Relaxed crystal structures

La4Bi2O (I4mm), no spin, relaxed in r2SCAN+rVV10:
{"group": "I4mm", "cell": {"a": 4.709, "c": 18.705}, "sites": [["La", "4b", 0, 0.5, 0], ["La", "2a", 0, 0, 0.1707], ["La", "2a", 0, 0, 0.8128], ["Bi", "2a", 0, 0, 0.36], ["Bi", "2a", 0, 0, 0.6373], ["O", "2a", 0, 0, 0.0392]]}
